Relaxed crystal structures

Cs4MoO5 (I-4), relaxed in r2SCAN+rVV10:
{"group": "I-4", "cell": {"a": 8.957, "c": 6.774}, "sites": [["Cs", "8g", 0.2145, 0.3676, 1.0478], ["Mo", "2a", 0, 0, 0], ["O", "8g", -0.0209, 0.1602, 0.8491], ["O", "2c", 0, 0.5, 0.25]]}

Rb4MoO4(O2) (P1), relaxed in r2SCAN+rVV10:
{"group": "P1", "cell": {"a": 6.456, "b": 6.495, "c": 7.498, "alpha": 65.06, "beta": 94.37, "gamma": 119.57}, "sites": [["Rb", "1a", 0.895, 0.757, 0.361], ["Rb", "1a", 0.092, 0.2071, 0.6643], ["Rb", "1a", 0.7149, 0.3779, 0.9725], ["Rb", "1a", 0.3536, 0.6694, 0.0529], ["Mo", "1a", 0.4889, 0.0402, 0.5115], ["O", "1a", 0.6, 0.1998, 0.668], ["O", "1a", 0.2664, 0.7033, 0.6531], ["O", "1a", 0.7325, 0.0736, 0.3848], ["O", "1a", 0.3536, 0.196, 0.3334], ["O", "1a", 0.0356, 0.8121, 0.0113], ["O", "1a", 0.805, 0.8147, 0.9974]]}

Ag4MoO5 (I-4), relaxed in r2SCAN:
{"group": "I-4", "cell": {"a": 8.282, "c": 4.859}, "sites": [["Ag", "8g", 0.1762, 0.5622, -0.0402], ["Mo", "2a", 0, 0, 0], ["O", "8g", 0.1251, 0.1254, 0.794], ["O", "2c", 0, 0.5, 0.25]]}

Cs4MoO4(O2) (C2), relaxed in r2SCAN:
{"group": "C2", "cell": {"a": 10.915, "b": 7.195, "c": 8.051, "beta": 117.25}, "sites": [["Cs", "4c", 0.1918, 0.6339, 0.0376], ["Cs", "4c", 0.1117, 0.139, 0.3511], ["Mo", "2b", 0.5, 0.1875, 0.5], ["O", "4c", 0.6395, 0.3299, 0.6484], ["O", "4c", 0.4501, 0.048, 0.6405], ["O", "4c", 0.0697, 0.0145, 1.0034]]}

Cs4MoO4(O2) (C2), relaxed in r2SCAN:
{"group": "C2", "cell": {"a": 12.758, "b": 5.988, "c": 9.449, "beta": 125.45}, "sites": [["Cs", "4c", 0.1465, 0.4905, -0.0034], ["Cs", "4c", 0.1395, 0, 0.3471], ["Mo", "2b", 0.5, 0.1006, 0.5], ["O", "4c", 0.6276, 0.2674, 0.6653], ["O", "4c", 0.4417, 0.9363, 0.5965], ["O", "2a", 0, 0.1158, 0], ["O", "2a", 0, 0.8656, 0]]}

Rb4MoO4(O2) (C2), relaxed in r2SCAN:
{"group": "C2", "cell": {"a": 9.423, "b": 7.069, "c": 7.561, "beta": 99.86}, "sites": [["Rb", "4c", 0.1886, 0.25, 0.1089], ["Rb", "4c", 0.1062, 0.7728, 0.3038], ["Mo", "2b", 0.5, 0.7755, 0.5], ["O", "4c", 0.5496, -0.0827, 0.6948], ["O", "4c", 0.3526, 0.6317, 0.5312], ["O", "4c", 0.0728, 0.9171, 0.972]]}

Cs4MoO4(O2) (C2), relaxed in r2SCAN+rVV10:
{"group": "C2", "cell": {"a": 10.62, "b": 7.275, "c": 7.67, "beta": 109.8}, "sites": [["Cs", "4c", 0.189, 0.25, 0.0428], ["Cs", "4c", 0.119, -0.1699, 0.3617], ["Mo", "2b", 0.5, -0.1284, 0.5], ["O", "4c", 0.6206, 0.012, 0.6606], ["O", "4c", 0.4195, 0.7344, 0.6214], ["O", "4c", 0.0672, -0.1257, -0.0111]]}
